Relaxed structures: amorphous SiO2/HfO2 with an oxide layer of 50% Ca and 50% Mo

Each slab has the added oxide between SiO2 below and HfO2 above. Learned potentials melted, quenched and relaxed it. DFT then relaxed only its middle, for up to 12 steps.

A slab (Ca4Hf24Mo4O112Si24), relaxed in r2SCAN:
168
Lattice="10.5 0 0 0 10.5 0 0 0 30" pbc="T T F"
O 0.204 5.249 5.36
O 2.096 7.242 5.493
O 9.776 2.42 5.615
O 10 7.893 5.716
O 7.37 8.236 5.698
O 7.091 1.838 5.761
O 4.869 7.239 5.829
O 8.949 10.359 5.824
Si 0.604 6.722 5.981
Si 8.625 1.405 6.247
Si 10.411 3.842 6.197
Si 3.409 7.758 6.338
Si 8.78 8.806 6.297
O 4.255 3.054 6.365
O 3.461 9.398 6.362
Si 5.748 2.313 6.648
Si 6.324 7.329 6.551
O 7.015 5.874 6.74
O 1.421 3.504 6.78
O 9.135 4.276 7.11
O 5.224 0.851 7.169
Si 2.862 2.906 7.287
Si 3.783 0.12 7.394
O 2.651 1.291 7.356
O 6.499 3.457 7.52
Si 7.624 4.631 7.564
O 0.657 6.54 7.598
O 3.221 7.095 7.816
O 8.755 1.414 7.89
O 8.639 8.682 7.945
O 6.136 8.044 8.014
Si 1.826 6.92 8.639
O 3.176 3.6 8.745
Si 7.291 8.768 8.905
O 3.758 9.966 8.855
O 7.843 4.937 9.128
O 7.026 10.352 9.152
Si 8.23 0.981 9.349
O 1.645 8.328 9.389
O 1.818 5.702 9.676
Si 2.72 4.432 10.042
Si 2.67 9.463 9.971
O 7.805 2.364 10.063
O 9.454 0.386 10.224
O 7.442 7.991 10.302
O 1.624 0.14 10.374
Si 7.72 3.936 10.412
O 3.987 5.077 10.81
O 1.817 3.426 10.918
Si 0.234 0.206 11.191
O 6.312 4.027 11.185
O 3.448 8.872 11.243
O 8.872 4.447 11.415
Si 5.271 5.079 11.775
Si 6.867 7.89 11.82
O 6.052 6.477 11.989
O 10.454 9.315 12.002
O 0.442 1.503 12.178
O 10.29 6.567 12.248
O 5.875 9.066 12.192
Si 1.26 2.893 12.328
Si 4.312 9.466 12.528
Si 9.682 5.102 12.632
O 4.175 0.534 12.686
O 8.196 7.995 12.768
Si 9.816 8.043 12.768
O 0.325 4.031 13.005
O 4.703 4.571 13.223
O 2.57 2.791 13.308
O 8.71 5.332 13.935
O 3.83 8.777 13.926
Si 3.48 3.928 14.043
O 10.427 8.157 14.299
O 8.296 0.108 14.736
Ca 3.695 0.703 14.734
O 2.568 5.058 14.739
O 1.35 0.286 15.1
O 6.177 6.524 15.176
Ca 3.861 7.034 15.276
O 3.926 3.185 15.438
Mo 7.49 5.396 15.353
O 6.753 3.844 15.454
Mo 0.869 9.153 15.56
O 5.767 0.793 15.885
O 0.667 3.741 16.095
Mo 7.476 0.337 16.205
O 2.27 8.402 16.291
Mo 2.294 3.935 16.554
O 8.311 1.796 16.947
O 8.24 5.675 16.909
O 10.307 9.508 16.854
Ca 0.23 1.374 17.053
O 2.528 2.182 17.132
Ca 5.621 2.781 17.109
O 2.918 5.558 17.116
O 7.639 9.296 17.093
O 4.201 3.749 18.737
O 1.673 3.953 18.72
O 4.047 0.359 18.842
O 6.697 0.746 18.76
O 6.869 3.836 18.79
O 9.418 3.826 18.818
O 9.407 7.35 18.832
O 4.157 7.464 18.811
O 1.525 0.406 18.853
O 9.312 0.396 18.908
O 6.929 7.31 18.918
O 1.688 7.411 18.977
Hf 8.24 5.612 19.114
Hf 8.238 9 19.086
Hf 2.956 2.077 19.236
Hf 8.21 2.149 19.228
Hf 2.973 5.743 19.186
Hf 2.958 9.124 19.264
Hf 0.233 0.356 20.427
Hf 5.545 0.407 20.359
Hf 0.303 3.889 20.355
Hf 5.573 3.878 20.386
Hf 0.276 7.363 20.392
Hf 5.572 7.392 20.358
O 4.457 5.624 20.557
O 9.677 5.605 20.601
O 9.681 9.097 20.616
O 4.436 2.131 20.66
O 9.693 2.146 20.676
O 4.422 9.138 20.662
O 6.964 9.206 20.721
O 1.704 2.191 20.815
O 1.71 5.582 20.819
O 6.981 5.566 20.804
O 6.973 2.183 20.872
O 1.716 9.189 20.856
O 0.57 0.393 22.508
O 5.819 0.391 22.509
O 0.569 3.891 22.505
O 5.819 3.892 22.511
O 0.568 7.397 22.507
O 5.819 7.391 22.507
O 3.098 0.396 22.702
O 8.348 0.389 22.708
O 3.097 3.895 22.704
O 8.346 3.888 22.704
O 3.097 7.397 22.7
O 8.347 7.393 22.706
Hf 1.983 2.145 22.991
Hf 7.232 2.139 22.994
Hf 1.983 5.646 22.988
Hf 7.233 5.64 22.993
Hf 1.98 9.146 22.988
Hf 7.232 9.141 22.994
Hf 4.566 0.393 24.094
Hf 9.82 0.391 24.096
Hf 4.569 3.893 24.095
Hf 9.82 3.89 24.091
Hf 4.567 7.394 24.091
Hf 9.819 7.393 24.094
O 0.614 2.144 24.464
O 3.421 2.145 24.52
O 5.863 2.141 24.468
O 8.673 2.142 24.521
O 0.615 5.645 24.461
O 3.423 5.646 24.515
O 5.865 5.645 24.467
O 8.675 5.64 24.516
O 0.611 9.146 24.463
O 3.416 9.145 24.518
O 5.857 9.141 24.461
O 8.668 9.142 24.526

A slab (Ca4Hf24Mo4O112Si24), relaxed in r2SCAN:
168
Lattice="10.5 0 0 0 10.5 0 0 0 30" pbc="T T F"
O 7.592 0.254 5.475
O 5.003 0.852 5.465
O 8.409 8.034 5.48
O 10.147 10.115 5.701
O 2.281 0.068 5.751
O 4.732 4.597 5.915
O 7.334 5.437 5.852
O 6.743 2.852 6.02
Si 8.635 9.6 6.002
Si 6.46 1.243 6.135
O 3.147 2.494 6.218
O 2.041 4.934 6.188
Si 3.574 0.929 6.263
O 9.927 5.965 6.285
Si 8.407 6.592 6.31
Si 6.264 4.363 6.47
Si 3.355 4.049 6.603
Si 0.918 10.482 6.649
Si 0.693 5.272 7.056
O 0.814 1.424 7.372
O 8.428 9.501 7.612
O 3.861 0.274 7.739
O 6.341 0.931 7.728
O 0.218 3.897 7.721
O 7.872 6.981 7.803
O 5.873 8.886 7.918
O 0.94 9.397 7.853
O 6.105 4.55 8.102
O 3.555 4.084 8.229
O 1.153 6.205 8.284
Si 7.405 8.448 8.307
Si 5.293 10.36 8.38
Si 0.314 2.493 8.462
O 9.287 2.164 8.855
Si 4.897 4.13 9.142
Si 0.592 9.449 9.436
O 1.357 2.45 9.732
Si 0.42 6.494 9.719
O 10.418 8.02 9.748
O 5.389 2.81 9.945
O 7.375 8.435 9.906
O 4.78 10.191 9.947
O 9.698 5.465 10.022
O 9.958 10.459 10.024
O 4.797 5.378 10.134
O 3.654 7.792 10.097
O 2.006 9.819 10.129
Si 9.223 1.377 10.286
O 7.644 1.382 10.619
O 7.599 4.062 10.613
Si 3.496 9.361 10.561
Si 6.735 2.712 10.879
O 1.404 6.422 10.98
Si 4.355 6.643 10.982
Si 8.613 5.175 11.195
Si 1.247 2.474 11.383
Si 7.116 7.986 11.438
O 10.097 2.109 11.49
O 7.938 6.579 11.661
O 5.582 7.384 11.745
O 1.441 4.026 11.873
Si 1.867 5.54 12.248
O 3.482 5.966 12.212
O 3.491 9.379 12.177
O 2.111 1.667 12.439
O 6.308 2.615 12.403
O 7.53 9.069 12.465
O 9.139 4.75 12.663
O 1.004 9.222 13.526
Si 2.616 9.376 13.545
Ca 9.182 9.77 13.628
Si 5.948 3.423 13.747
O 6.348 4.981 13.704
O 1.312 5.857 13.695
O 4.29 3.222 13.801
Ca 10.216 3.354 14.015
Hf 8.259 5.958 14.148
Ca 4.726 6.642 14.08
O 8.869 1.566 14.19
O 9.539 7.485 14.237
O 3.139 0.189 14.364
O 2.98 8.06 14.438
Mo 3.129 2.004 14.579
Hf 0.925 7.546 14.902
O 6.635 2.69 14.982
O 1.654 2.764 15.024
O 6.698 7.272 15.031
O 9.083 4.852 15.447
O 7.648 10.145 15.386
Mo 7.837 1.358 15.713
O 3.837 5.33 15.734
O 3.928 1.897 16.126
O 1.263 6.006 16.492
O 0.742 8.691 16.521
Mo 7.02 8.023 16.678
O 9.249 1.83 16.801
O 8.724 8.302 16.751
O 6.54 1.352 17.048
Mo 2.825 5.403 17.127
O 6.025 9.227 17.423
O 2.647 3.745 17.704
Ca 9.82 4.677 17.739
O 6.967 6.64 17.828
Hf 4.835 1.284 18.065
O 3.739 6.564 18.179
Hf 10.209 8.873 18.165
O 3.507 10.354 18.324
O 8.58 10.171 18.514
O 9.602 6.857 18.667
Hf 9.55 1.591 18.85
O 8.084 3.261 18.786
O 0.598 0.145 18.877
O 4.784 3.066 18.968
O 0.539 2.833 19.199
O 1.311 5.247 19.331
O 1.055 8.296 19.645
O 6.033 1.017 19.726
Hf 2.393 3.388 19.804
Hf 7.736 6.661 19.811
Hf 2.323 10.058 19.824
Hf 6.578 3.201 19.971
Hf 4.589 6.739 19.998
O 6.203 8.099 19.98
Hf 7.274 9.969 20.005
O 6.213 5.268 20.067
Hf 0.356 6.558 20.301
O 2.969 1.486 20.403
O 8.52 1.27 20.537
O 3.539 5.011 20.531
O 9.062 5.287 20.535
O 3.527 8.392 20.501
O 8.718 8.391 20.523
O 2.09 3.203 22.095
O 7.339 3.206 22.106
O 2.087 6.707 22.099
O 7.335 6.709 22.112
O 2.086 10.198 22.095
O 7.333 10.202 22.108
O 4.619 3.202 22.296
O 9.866 3.204 22.3
O 4.617 6.703 22.293
O 9.864 6.704 22.3
O 4.615 10.2 22.301
O 9.862 10.2 22.304
Hf 3.505 1.451 22.578
Hf 8.754 1.452 22.59
Hf 3.503 4.952 22.578
Hf 8.751 4.953 22.593
Hf 3.5 8.45 22.581
Hf 8.748 8.452 22.594
Hf 0.844 3.2 23.683
Hf 6.088 3.201 23.69
Hf 0.838 6.701 23.686
Hf 6.083 6.701 23.693
Hf 0.842 10.198 23.685
Hf 6.087 10.2 23.693
O 2.137 1.449 24.049
O 4.941 1.453 24.112
O 7.384 1.454 24.061
O 10.197 1.452 24.112
O 2.137 4.948 24.052
O 7.383 4.949 24.067
O 4.94 4.954 24.109
O 10.196 4.954 24.114
O 4.94 8.448 24.112
O 10.194 8.449 24.116
O 2.137 8.454 24.059
O 7.383 8.456 24.072

A slab (Ca4Hf24Mo4O112Si24), relaxed in r2SCAN:
168
Lattice="10.5 0 0 0 10.5 0 0 0 30" pbc="T T F"
O 1.678 7.81 5.31
O 2.26 10.498 5.543
O 1.025 2.388 5.753
O 1.518 5.007 5.808
O 9.948 6.637 5.775
O 4.038 8.484 5.962
O 7.526 5.428 6.081
Si 1.042 6.544 6.092
Si 2.509 8.99 6.068
Si 2.102 1.363 6.418
O 3.497 2.172 6.408
O 5.216 6.1 6.443
O 5.747 3.474 6.483
Si 0.705 3.779 6.528
O 9.637 4.157 6.501
O 5.687 0.768 6.568
Si 9.001 5.64 6.63
Si 6.244 4.941 6.929
Si 4.978 2.168 7.022
Si 4.938 7.596 6.971
O 6.199 8.6 7.243
O 2.074 9.091 7.621
O 1.365 6.654 7.691
Si 6.011 10.142 7.709
O 1.629 1.094 7.967
O 0.963 3.523 8.13
O 8.922 6.267 8.122
O 4.189 7.248 8.339
O 7.383 0.137 8.377
O 9.574 1.588 8.426
O 6.573 4.87 8.536
Si 1.471 7.997 8.616
O 4.911 2.234 8.666
O 4.709 10.22 8.735
Si 0.591 2.062 8.77
O 10.448 8.305 9.043
Si 8.236 1.189 9.245
O 7.434 2.566 9.312
Si 9.243 7.234 9.422
Si 4.626 0.998 9.736
Si 7.125 4.047 9.796
O 7.766 7.835 9.819
Si 3.863 7.202 9.885
O 2.403 7.936 9.963
O 3.549 5.679 10.283
O 0.867 1.972 10.36
O 8.413 4.793 10.442
O 3.241 0.862 10.559
O 8.403 0.577 10.736
O 5.149 7.755 10.688
O 5.786 0.908 10.875
O 9.897 6.822 10.867
O 3.095 3.299 11.005
Si 6.731 7.802 11.082
Si 2.245 1.949 11.219
O 6.33 4.157 11.222
O 1.044 4.867 11.223
Si 2.666 4.806 11.279
Si 7.065 0.27 11.617
O 6.902 9.197 11.894
Si 7.62 5.019 11.973
Si 10.425 5.78 11.964
O 7.101 6.589 12.076
O 9.152 5.1 12.721
O 1.92 1.808 12.794
O 3.023 5.277 12.786
O 7.306 0.976 13.071
O 0.697 6.547 13.215
O 9.986 1.884 13.627
O 6.973 4.411 13.556
O 9.179 9.721 14.019
O 3.137 7.719 14.076
Si 1.115 2.162 14.163
Mo 8.712 0.842 14.325
Mo 2.421 6.219 14.261
O 1.134 3.597 14.834
Ca 9.836 7.557 14.801
O 1.375 0.964 15.237
Mo 6.993 4.977 15.233
O 3.553 5.237 15.316
O 6.175 6.552 15.304
O 7.107 1.801 15.374
O 4.13 1.636 15.763
O 8.666 5.143 15.766
O 1.302 6.522 15.786
O 5.797 9.847 15.891
O 9.265 0.965 16.052
Mo 5.729 1.08 16.23
O 5.967 4.044 16.337
O 8.101 8.023 16.283
O 0.366 8.859 16.626
Ca 0.284 4.555 16.772
Hf 0.522 0.386 16.939
O 4 7.659 16.865
Hf 6.116 8.026 16.86
Hf 4.289 5.385 17.128
Hf 2.032 7.858 17.524
Hf 3.166 1.853 17.714
O 1.2 2.145 17.819
O 3.76 3.666 17.949
O 2.466 10.154 17.932
O 5.529 1.276 17.986
O 5.87 6.259 18.03
Hf 9.153 8.235 17.958
O 0.254 6.803 18.135
O 2.834 6.04 18.433
O 9.67 10.288 18.417
O 6.954 8.927 18.455
O 8.394 6.404 18.685
O 10.062 4.249 19.07
O 7.262 3.53 19.402
O 1.995 8.212 19.582
O 3.253 1.583 19.666
Hf 6.76 5.67 19.736
Si 8.826 3.527 19.89
Hf 10.039 6.274 19.998
O 9.666 8.292 20.041
O 4.396 8.254 20.136
Hf 3.008 9.976 20.066
Ca 1.237 2.822 20.231
O 9.471 2.095 20.257
Ca 5.544 2.215 20.336
Hf 3.138 6.59 20.334
Hf 6.319 9.037 20.42
Hf 9.762 10.313 20.369
O 4.783 5.434 20.714
O 7.085 7.307 20.675
O 4.864 0.074 20.896
O 1.228 0.184 20.861
O 8.53 4.964 20.873
O 1.327 5.598 20.851
O 7.873 10.399 20.912
O 2.942 3.872 22.568
O 6.445 3.873 22.569
O 9.945 3.874 22.571
O 2.944 9.123 22.557
O 6.441 9.125 22.558
O 9.945 9.128 22.555
O 2.943 1.149 22.752
O 6.444 1.149 22.755
O 9.944 1.153 22.753
O 2.944 6.396 22.763
O 6.445 6.397 22.761
O 9.944 6.399 22.751
Hf 1.193 0.034 23.039
Hf 4.692 0.033 23.037
Hf 8.194 0.036 23.038
Hf 1.193 5.282 23.052
Hf 4.694 5.283 23.053
Hf 8.195 5.282 23.053
Hf 2.944 2.615 24.147
Hf 6.444 2.615 24.149
Hf 2.944 7.871 24.144
Hf 6.445 7.871 24.144
Hf 9.945 7.87 24.138
Hf 9.944 2.615 24.151
O 1.195 3.908 24.524
O 4.692 3.908 24.522
O 8.193 3.908 24.526
O 1.193 9.161 24.51
O 4.692 9.162 24.511
O 8.19 9.161 24.507
O 1.194 1.466 24.57
O 4.692 1.466 24.568
O 8.194 1.466 24.572
O 1.189 6.721 24.573
O 4.694 6.721 24.576
O 8.198 6.722 24.573

A slab (Ca4Hf24Mo4O112Si24), relaxed in r2SCAN:
168
Lattice="10.5 0 0 0 10.5 0 0 0 30" pbc="T T F"
O 0.426 2.668 5.335
O 5.72 2.302 5.4
O 3.056 2.138 5.457
O 8.345 2.953 5.487
O 6.562 4.777 5.966
Si 6.883 3.196 6.095
Si 4.426 1.811 6.248
Si 9.728 3.36 6.195
Si 1.737 2.535 6.291
O 10.031 4.957 6.321
O 4.343 6.039 6.29
O 3.531 8.483 6.368
O 1.696 6.511 6.469
O 4.562 0.267 6.624
Si 3.181 6.99 6.87
Si 5.746 5.693 7.014
O 1.871 3.975 7.059
Si 0.891 5.282 7.161
O 1.403 1.349 7.367
O 6.633 6.939 7.502
Si 4.098 9.515 7.491
O 4.299 2.592 7.671
O 6.863 2.815 7.69
O 9.836 2.84 7.75
O 9.449 0.381 8.225
Si 0.095 1.511 8.322
O 5.412 4.876 8.376
O 5.341 8.984 8.38
Si 5.512 3.273 8.49
O 3.284 7.019 8.505
O 7.892 8.933 8.552
O 2.936 9.624 8.643
O 0.522 5.616 8.699
Si 6.588 8.017 8.707
Si 8.555 10.165 9.388
Si 2.755 8.233 9.51
O 0.719 1.423 9.764
O 1.228 7.766 9.848
O 7.327 0.581 10.006
O 5.1 2.964 10.002
O 6.578 7.32 10.122
Si 0.99 6.186 10.164
O 8.115 5.116 10.699
O 9.531 9.851 10.672
O 10.479 3.505 10.942
O 2.318 5.542 10.932
O 3.451 8.325 10.974
Si 0.884 2.183 11.139
Si 4.198 2.3 11.143
Si 7.073 6.279 11.238
O 4.916 0.875 11.343
O 2.552 2.209 11.28
O 10.353 5.999 11.328
Si 6.557 0.701 11.45
Si 9.454 4.646 11.509
O 5.719 5.418 11.505
O 1.36 9.46 12.024
Si 10.376 10.079 12.062
O 7.133 2.072 12.163
O 0.264 1.21 12.292
O 6.775 9.855 12.265
O 4.429 3.259 12.442
Si 2.648 8.556 12.397
O 7.609 7.096 12.507
Si 2.402 5.541 12.602
Si 5.182 4.665 12.788
O 8.881 4.003 12.901
O 2.054 7.097 13.011
O 1.736 4.262 13.229
Si 7.593 3.086 13.344
O 9.527 9.467 13.279
O 3.971 5.582 13.38
Hf 7.683 8.813 13.63
O 3.555 9.081 13.582
O 6.416 4.233 13.74
Ca 2.711 2.347 13.822
O 4.763 1.411 14.648
O 7.791 2.379 14.752
O 7.226 10.396 14.926
Ca 3.558 7.496 14.991
O 6.825 7.718 15.178
O 0.153 6.094 15.516
Mo 6.107 1.096 15.7
O 1.605 2.309 15.713
Ca 7.72 4.039 16.24
O 1.721 8.138 16.323
O 9.878 0.741 16.485
O 9.249 8.371 16.639
Mo 0.229 7.296 16.699
O 6.176 2.528 16.788
Mo 0.368 2.08 16.901
O 5.547 10.364 16.949
Hf 7.311 7.316 16.987
O 9.825 3.474 17.166
O 6.011 5.74 17.168
O 8.652 5.89 17.332
O 2.56 5.538 17.601
Ca 9.188 10.152 18.437
O 1.176 1.544 18.487
O 0.288 6.678 18.48
O 7.24 8.633 18.611
O 7.398 0.893 18.786
O 3.934 3.697 18.843
O 7.67 3.674 18.813
O 4.038 1.006 18.878
Hf 5.864 4.725 18.876
O 3.936 8.959 18.896
O 0.743 9.255 18.86
Hf 5.744 10.309 18.995
Hf 9.278 5.082 19.113
O 0.81 4.218 19.194
Mo 2.576 4.996 19.207
Hf 2.383 10.349 19.268
O 4.414 5.976 19.66
O 7.173 6.031 19.674
O 9.521 1.321 20.209
Hf 7.652 2.221 20.3
O 2.168 6.496 20.321
Hf 0.499 7.833 20.278
Hf 0.594 2.485 20.439
Hf 3.969 7.731 20.435
Hf 4.132 2.307 20.458
O 9.433 6.519 20.528
Hf 7.692 7.752 20.459
O 5.82 1.1 20.679
O 2.261 1.186 20.755
O 5.811 3.656 20.779
O 9.34 3.756 20.848
O 5.815 8.736 20.812
O 9.291 9.002 20.789
O 2.494 3.741 20.912
O 2.315 8.98 20.893
O 0.586 2.555 22.533
O 4.088 2.555 22.53
O 7.596 2.553 22.534
O 0.585 7.806 22.523
O 4.087 7.807 22.523
O 7.591 7.802 22.525
O 0.584 5.08 22.725
O 4.085 5.08 22.726
O 7.588 5.079 22.726
O 0.585 10.333 22.717
O 4.09 10.333 22.719
O 7.589 10.33 22.714
Hf 2.333 3.966 23.016
Hf 5.836 3.967 23.017
Hf 9.336 3.962 23.02
Hf 2.335 9.219 23.003
Hf 5.838 9.216 23.007
Hf 9.337 9.213 23.003
Hf 0.586 1.298 24.113
Hf 4.088 1.302 24.112
Hf 7.589 1.295 24.112
Hf 0.584 6.554 24.109
Hf 4.084 6.555 24.11
Hf 7.587 6.552 24.112
O 9.335 0.146 24.533
O 2.336 0.152 24.532
O 5.841 0.151 24.535
O 2.338 2.593 24.487
O 5.836 2.594 24.487
O 9.337 2.59 24.495
O 2.333 5.405 24.54
O 5.836 5.407 24.539
O 9.334 5.403 24.542
O 2.333 7.846 24.475
O 5.832 7.848 24.481
O 9.336 7.845 24.481

A slab (Ca4Hf24Mo4O112Si24), relaxed in r2SCAN:
168
Lattice="10.5 0 0 0 10.5 0 0 0 30" pbc="T T F"
O 8.34 2.939 5.34
O 9.342 5.638 5.579
O 2.795 9.296 5.77
O 4.373 0.968 5.928
O 0.444 3.66 5.938
O 0.24 7.899 5.903
Si 9.357 4.074 6.026
O 2.63 5.498 6.044
O 7.881 7.636 6.3
Si 9.432 7.019 6.447
O 5.598 9.187 6.35
O 2.979 3.093 6.545
O 5.832 3.13 6.468
Si 4.148 9.952 6.475
O 5.072 6.774 6.637
Si 1.552 8.604 6.643
Si 7.42 2.819 6.748
Si 1.805 4.212 6.67
Si 4.413 2.364 6.776
Si 6.339 7.835 6.914
Si 3.541 6.37 7.092
O 8.438 3.956 7.424
O 2.469 7.542 7.507
O 0.802 9.751 7.506
O 7.462 1.465 7.681
O 9.897 6.681 7.987
O 1.189 4.68 8.126
O 3.784 10.035 8.068
O 4.423 2.023 8.364
O 3.766 5.393 8.367
O 6.7 7.83 8.492
Si 0.62 0.262 8.745
O 9.77 1.144 8.732
O 1.883 1.278 8.746
Si 3.447 0.871 8.929
Si 0.252 5.694 8.987
Si 8.202 1.289 9.136
O 6.299 5.313 9.162
Si 4.758 5.196 9.617
O 7.702 10.323 9.573
O 9.77 4.828 9.914
Si 6.524 6.923 9.888
O 1.057 6.654 10.079
O 0.459 9.911 10.115
O 7.918 2.358 10.292
O 3.799 0.49 10.443
O 4.881 6.63 10.442
O 4.228 4.011 10.61
O 7.81 6.392 10.803
O 6.438 8.374 10.919
Si 7.278 9.734 10.997
Si 8.984 5.384 11.213
O 6.219 0.32 11.624
Si 10.392 9.798 11.615
Si 0.882 6.928 11.683
Si 4.609 0.507 11.832
Si 7.738 2.836 11.836
O 8.75 9.514 11.768
Si 4.689 3.508 12.101
O 6.282 3.46 12.073
O 8.681 4.102 12.121
O 9.983 6.261 12.164
O 0.658 8.475 12.166
Ca 4.398 7.795 12.261
O 0.385 0.584 12.481
O 4.268 1.969 12.514
O 2.174 6.413 12.499
O 8.1 1.659 12.883
O 4.076 9.919 12.863
O 4.094 4.459 13.239
O 6.321 7.33 13.683
Si 0.193 0.716 14.112
Ca 8.709 8.069 14.084
Hf 2.748 5.521 14.231
O 3.842 7.256 14.416
O 0.885 4.646 14.481
O 9.611 10.107 14.495
O 6.512 0.256 14.678
O 9.936 2.103 14.7
Ca 3.993 0.586 14.796
O 1.663 1.072 14.794
Mo 7.911 1.465 14.795
O 7.19 2.947 15.095
O 9.628 6.613 15.342
Mo 5.551 7.381 15.268
Si 0.341 5.706 15.681
Hf 1.03 2.857 15.837
O 2.96 3.83 15.879
O 1.807 6.444 15.939
O 5.269 5.78 16.041
O 7.068 8.212 15.972
O 4.715 8.914 16.11
O 8.126 0.804 16.531
Hf 6.544 10.071 16.736
O 5.085 1.011 16.829
O 0.109 4.537 16.849
O 0.353 8.819 16.892
Hf 4.125 4.535 17.327
Ca 2.701 8.155 17.256
O 0.622 1.886 17.436
O 6.021 3.829 17.615
O 3.759 6.207 18.374
O 8.329 8.111 18.414
Mo 10.114 8.484 18.403
O 8.017 5.503 18.474
O 3.644 2.972 18.58
O 3.459 10.127 18.611
O 8.712 3.093 18.75
O 0.142 6.725 18.672
Hf 4.762 1.135 18.779
O 6.429 10.34 18.817
O 9.433 10.309 18.837
Hf 9.945 4.877 18.865
Mo 6.992 3.824 19.096
Hf 10.207 1.662 19.202
O 1.036 8.953 19.525
O 0.805 3.614 19.621
O 6.298 2.332 19.764
O 6.081 7.636 20.106
O 6.233 5.05 20.209
Hf 7.802 6.702 20.178
Hf 7.914 10.059 20.237
O 1.301 1.209 20.276
Hf 4.428 6.564 20.263
Hf 2.47 10 20.348
Hf 2.549 3.026 20.365
O 3.776 1.281 20.71
O 9.092 5.109 20.717
O 8.856 1.2 20.774
O 3.591 4.74 20.796
O 3.554 8.273 20.781
O 8.878 8.363 20.8
O 2.417 3.06 22.44
O 7.669 3.059 22.43
O 2.419 6.559 22.441
O 7.67 6.559 22.43
O 2.417 10.061 22.441
O 7.668 10.06 22.431
O 4.943 3.055 22.635
O 10.196 3.056 22.631
O 4.944 6.554 22.634
O 10.197 6.557 22.628
O 4.943 10.055 22.635
O 10.195 10.055 22.632
Hf 3.83 1.306 22.927
Hf 9.082 1.306 22.915
Hf 3.83 4.805 22.927
Hf 9.082 4.806 22.915
Hf 3.832 8.305 22.926
Hf 9.083 8.305 22.915
Hf 1.165 3.055 24.023
Hf 6.419 3.054 24.017
Hf 1.165 6.555 24.022
Hf 6.419 6.554 24.016
Hf 1.165 10.054 24.023
Hf 6.419 10.054 24.017
O 0.019 1.305 24.443
O 2.46 1.308 24.4
O 5.273 1.304 24.448
O 7.712 1.308 24.387
O 0.018 4.806 24.445
O 2.459 4.805 24.398
O 5.272 4.805 24.448
O 7.712 4.807 24.386
O 0.018 8.304 24.445
O 2.46 8.307 24.397
O 5.272 8.304 24.448
O 7.711 8.306 24.385
